Relaxed point defects in AlHf4N3 (P63/mmc)

Each is one defect in a periodic cell, named by the atoms that it adds and removes. Nearby atoms may have rearranged, and its site needn't be the most stable one. Unless it was free, the lattice is the bulk crystal's, which may come from another functional.

One interstitial Si atom (Al14Hf56N42Si), relaxed in r2SCAN with the lattice free:
113
Lattice="6.3925 5.5361 0 1.5981 -8.3041 0 0 0 -24.7069" pbc="T T T"
Hf 1.606 -6.456 -23.372
Hf 3.206 -3.686 -23.364
Hf 6.399 -3.69 -23.359
Hf 1.607 -0.924 -23.364
Hf 4.798 -0.92 -23.364
Hf 3.206 1.847 -23.359
Hf 6.4 1.85 -23.359
N 1.606 -4.613 -22.127
N 4.801 -4.612 -22.124
N 3.204 -1.843 -22.12
N 6.401 -1.842 -22.127
N 1.604 0.926 -22.127
N 4.803 0.924 -22.124
N 6.4 3.694 -22.124
Hf 3.203 -5.533 -20.815
Hf 1.605 -2.765 -20.815
Hf 4.801 -2.767 -20.815
Hf 0.009 0.003 -20.815
Hf 3.205 0.003 -20.815
Hf 6.4 0.001 -20.815
Hf 4.802 2.77 -20.819
Al 1.606 -6.456 -18.541
Al 3.201 -3.69 -18.541
Al 6.404 -3.687 -18.541
Al 1.606 -0.917 -18.541
Al 4.805 -0.923 -18.541
Al 3.201 1.85 -18.541
Al 6.4 1.844 -18.541
Hf 3.203 -5.533 -16.267
Hf 1.605 -2.765 -16.267
Hf 4.801 -2.767 -16.267
Hf 0.009 0.003 -16.267
Hf 3.205 0.003 -16.267
Hf 6.4 0.001 -16.267
Hf 4.802 2.77 -16.264
N 1.606 -4.613 -14.955
N 4.801 -4.612 -14.958
N 3.204 -1.843 -14.963
N 6.401 -1.842 -14.955
N 1.604 0.926 -14.955
N 4.803 0.924 -14.958
N 6.4 3.694 -14.958
Hf 1.606 -6.456 -13.711
Hf 3.206 -3.686 -13.719
Hf 6.399 -3.689 -13.724
Hf 1.607 -0.924 -13.719
Hf 4.798 -0.92 -13.719
Hf 3.206 1.847 -13.724
Hf 6.4 1.85 -13.724
N 1.607 -8.295 -12.365
N 3.198 -5.536 -12.365
N 1.602 -2.773 -12.376
N 4.81 -2.765 -12.376
N 3.199 0.009 -12.376
N 6.405 -0.002 -12.365
N 4.802 2.77 -12.369
Hf 1.602 -4.596 -11
Hf 4.787 -4.615 -11.02
Hf 6.389 -1.854 -11
Hf 3.204 -1.843 -11.035
Hf 1.621 0.921 -11
Hf 4.813 0.914 -11.02
Hf 6.405 3.708 -11.02
N 1.606 -6.456 -9.793
N 3.187 -3.741 -9.78
N 6.417 -3.684 -9.778
N 1.568 -0.88 -9.78
N 4.856 -0.908 -9.78
N 6.396 1.831 -9.778
N 3.191 1.86 -9.778
Hf 4.761 -2.788 -8.545
Hf 1.606 -2.719 -8.545
Hf 3.244 -0.022 -8.545
Hf 4.802 2.77 -8.503
Hf 3.196 -5.565 -8.35
Hf 7.975 -2.744 -8.35
Hf 6.431 0.011 -8.35
Si 1.606 -6.456 -6.188
Al 4.943 -4.552 -6.188
Al 1.762 -4.092 -6.188
Al 5.872 -1.967 -6.188
Al 3.204 -1.843 -6.188
Al 1.977 0.53 -6.188
Al 4.68 1.018 -6.188
Al 6.38 3.541 -6.188
Hf 3.196 -5.565 -4.026
Hf 7.975 -2.744 -4.026
Hf 6.431 0.011 -4.026
Hf 4.802 2.77 -3.872
Hf 4.761 -2.788 -3.83
Hf 1.606 -2.719 -3.83
Hf 3.244 -0.022 -3.83
N 1.606 -6.456 -2.582
N 3.187 -3.741 -2.596
N 6.417 -3.684 -2.597
N 1.568 -0.88 -2.596
N 4.856 -0.908 -2.596
N 6.396 1.831 -2.597
N 3.191 1.86 -2.597
Hf 1.602 -4.596 -1.376
Hf 4.787 -4.615 -1.355
Hf 6.389 -1.854 -1.376
Hf 1.621 0.921 -1.376
Hf 4.813 0.914 -1.355
Hf 6.405 3.708 -1.355
Hf 3.204 -1.843 -1.341
N 1.607 -8.295 -0.011
N 3.197 -5.536 -0.011
N 1.602 -2.773 0
N 4.81 -2.765 0
N 3.199 0.009 0
N 6.405 -0.002 -0.011
N 4.802 2.77 -0.006
